Relaxed crystal structures

HoAl3C3 (P63/mmc), relaxed in r2SCAN:
{"group": "P6_3/mmc", "cell": {"a": 3.411, "c": 17.215}, "sites": [["Ho", "2a", 0, 0, 0], ["Al", "2c", "1/3", "2/3", 0.25], ["Al", "4f", "1/3", "2/3", 0.6337], ["C", "2d", "1/3", "2/3", 0.75], ["C", "4f", "1/3", "2/3", 0.0926]]}

NaAlC (P4/nmm), relaxed in r2SCAN:
{"group": "P4/nmm", "origin": 1, "cell": {"a": 3.674, "c": 5.876}, "sites": [["Al", "2a", 0, 0, 0], ["C", "2c", 0, 0.5, 0.1602], ["Na", "2c", 0, 0.5, 0.6081]]}

NaHoAl4C4 (P-3m1), relaxed in r2SCAN:
{"group": "P-3m1", "cell": {"a": 3.418, "c": 12.781}, "sites": [["Ho", "1a", 0, 0, 0], ["Na", "1b", 0, 0, 0.5], ["C", "2d", "1/3", "2/3", 0.1249], ["Al", "2d", "1/3", "2/3", 0.8197], ["C", "2d", "1/3", "2/3", 0.6603], ["Al", "2d", "1/3", "2/3", 0.3246]]}

KHo2Al7C7 (P-6m2), relaxed in r2SCAN:
{"group": "P-6m2", "cell": {"a": 3.423, "c": 22.149}, "sites": [["K", "1b", 0, 0, 0.5], ["Ho", "2g", 0, 0, 0.1939], ["Al", "1c", "1/3", "2/3", 0], ["C", "1e", "2/3", "1/3", 0], ["Al", "2i", "2/3", "1/3", 0.0903], ["C", "2h", "1/3", "2/3", 0.1221], ["C", "2i", "2/3", "1/3", 0.266], ["Al", "2h", "1/3", "2/3", 0.298], ["Al", "2i", "2/3", "1/3", 0.3809], ["C", "2h", "1/3", "2/3", 0.3899]]}

CsHoAl4C4 (P-3m1), relaxed in r2SCAN:
{"group": "P-3m1", "cell": {"a": 3.455, "c": 14.192}, "sites": [["Ho", "1a", 0, 0, 0], ["Cs", "1b", 0, 0, 0.5], ["C", "2d", "1/3", "2/3", 0.112], ["Al", "2d", "1/3", "2/3", 0.8383], ["C", "2d", "1/3", "2/3", 0.6955], ["Al", "2d", "1/3", "2/3", 0.2908]]}

RbHo3Al10C10 (P-3m1), relaxed in r2SCAN:
{"group": "P-3m1", "cell": {"a": 3.423, "c": 31.065}, "sites": [["Rb", "1b", 0, 0, 0.5], ["Ho", "1a", 0, 0, 0], ["Ho", "2c", 0, 0, 0.2766], ["C", "2d", "1/3", "2/3", 0.0513], ["Al", "2d", "1/3", "2/3", 0.926], ["Al", "2d", "1/3", "2/3", 0.1383], ["C", "2d", "1/3", "2/3", 0.8617], ["Al", "2d", "1/3", "2/3", 0.7973], ["C", "2d", "1/3", "2/3", 0.2254], ["C", "2d", "1/3", "2/3", 0.672], ["Al", "2d", "1/3", "2/3", 0.3508], ["Al", "2d", "1/3", "2/3", 0.59], ["C", "2d", "1/3", "2/3", 0.4164]]}

Al4Si2C5 (R-3m), relaxed in r2SCAN:
{"group": "R-3m", "cell": {"a": 3.238, "c": 40.113}, "sites": [["C", "3a", 0, 0, 0], ["Si", "6c", 0, 0, 0.0887], ["C", "6c", 0, 0, 0.135], ["Al", "6c", 0, 0, 0.1897], ["C", "6c", 0, 0, 0.2598], ["Al", "6c", 0, 0, 0.3084]]}

RbHo3Al10C10 (P63/mmc), relaxed in r2SCAN:
{"group": "P6_3/mmc", "cell": {"a": 3.423, "c": 62.122}, "sites": [["Rb", "2b", 0, 0, 0.25], ["Ho", "2a", 0, 0, 0], ["Ho", "4e", 0, 0, 0.1383], ["C", "4f", "1/3", "2/3", 0.0256], ["Al", "4f", "1/3", "2/3", 0.963], ["Al", "4f", "1/3", "2/3", 0.0692], ["C", "4f", "1/3", "2/3", 0.9308], ["Al", "4f", "1/3", "2/3", 0.8986], ["C", "4f", "1/3", "2/3", 0.1127], ["C", "4f", "1/3", "2/3", 0.836], ["Al", "4f", "1/3", "2/3", 0.1754], ["Al", "4f", "1/3", "2/3", 0.795], ["C", "4f", "1/3", "2/3", 0.2082]]}

RbHo3Al10C10 (P21/m), relaxed in r2SCAN:
{"group": "P2_1/m", "cell": {"a": 5.93, "b": 3.423, "c": 31.058, "beta": 90}, "sites": [["Rb", "2e", 0.2489, 0.25, 0.4996], ["Ho", "2e", 0.2491, 0.25, 0.0015], ["Ho", "2e", 0.2501, 0.25, 0.2774], ["Ho", "2e", 0.2507, 0.25, 0.7242], ["C", "2e", 0.9147, 0.25, 0.0486], ["Al", "2e", 0.9147, 0.25, 0.145], ["C", "2e", 0.9163, 0.25, 0.2227], ["Al", "2e", 0.9146, 0.25, 0.3509], ["C", "2e", 0.9163, 0.25, 0.4165], ["Al", "2e", 0.9174, 0.25, 0.5905], ["C", "2e", 0.9178, 0.25, 0.6714], ["Al", "2e", 0.9072, 0.25, 0.7972], ["C", "2e", 0.9184, 0.25, 0.8616], ["Al", "2e", 0.9296, 0.25, 0.9256], ["C", "2e", 0.5833, 0.25, 0.9458], ["Al", "2e", 0.585, 0.25, 0.8684], ["C", "2e", 0.5845, 0.25, 0.7721], ["Al", "2e", 0.5817, 0.25, 0.6492], ["C", "2e", 0.5835, 0.25, 0.5838], ["Al", "2e", 0.5835, 0.25, 0.4104], ["C", "2e", 0.5838, 0.25, 0.3274], ["Al", "2e", 0.5716, 0.25, 0.2023], ["C", "2e", 0.5819, 0.25, 0.1382], ["Al", "2e", 0.5935, 0.25, 0.0738]]}
